Relaxed structures: Pm-3m RbAu(110) on F-43m InP(110)

1 cell of RbAu(110) on 1 of InP(110), with [001] along [1-10]; the film is strained by +2.9% and +2.9% in the plane and −1.4% along its normal. The learned potential PET-MAD placed the film on the substrate, for up to three pairs of terminations. DFT then relaxed up to 6 Å on each side of the interface, with the rest of the substrate held and the rest of the film rigid, and the same atoms of each slab alone.

The interface (8 Au, 11 In, 11 P and 8 Rb atoms), relaxed in r2SCAN+rVV10:
38
Lattice="4.162 0 0 0 5.886 0 0 0 57.6" pbc="T T F"
P 2.079 4.235 7.143
In 4.16 5.468 7.804
In 2.084 2.93 9.363
P 0.002 1.466 9.463
P 2.082 4.383 11.497
In 0.002 5.865 11.557
P 0 1.472 13.603
In 2.081 2.943 13.603
In 0 0 15.684
P 2.081 4.415 15.684
P 0 1.472 17.765
In 2.081 2.943 17.765
In 0 0 19.846
P 2.081 4.415 19.846
P 0 1.472 21.927
In 2.081 2.943 21.927
P 2.078 4.414 24.002
In 4.159 5.884 24.004
P 0.001 1.489 26.091
In 2.087 2.964 26.101
In 4.124 5.684 27.968
P 2.037 4.274 28.265
Au 1.04 0.398 30.485
Rb 3.547 3.235 30.867
Rb 3.369 0.359 33.513
Au 1.363 3.311 33.638
Au 1.331 0.396 36.358
Rb 3.412 3.339 36.358
Rb 3.412 0.396 39.179
Au 1.331 3.339 39.179
Au 1.331 0.396 41.999
Rb 3.412 3.339 41.999
Rb 3.412 0.396 44.82
Au 1.331 3.339 44.82
Rb 3.413 3.345 47.61
Au 1.328 0.399 47.653
Au 1.326 3.345 50.311
Rb 3.412 0.4 50.47

The strained slab of Pm-3m RbAu(110) alone (8 Au and 8 Rb atoms), relaxed in r2SCAN+rVV10:
16
Lattice="4.162 0 0 0 5.886 0 0 0 33.6" pbc="T T F"
Rb 3.408 3.34 6.918
Au 1.322 0.4 7.076
Au 1.326 3.337 9.737
Rb 3.408 0.394 9.78
Au 1.329 0.393 12.57
Rb 3.41 3.336 12.57
Rb 3.41 0.393 15.39
Au 1.329 3.336 15.39
Au 1.329 0.393 18.211
Rb 3.41 3.336 18.211
Rb 3.41 0.393 21.032
Au 1.329 3.336 21.032
Rb 3.411 3.341 23.822
Au 1.326 0.396 23.864
Au 1.324 3.341 26.523
Rb 3.41 0.397 26.682
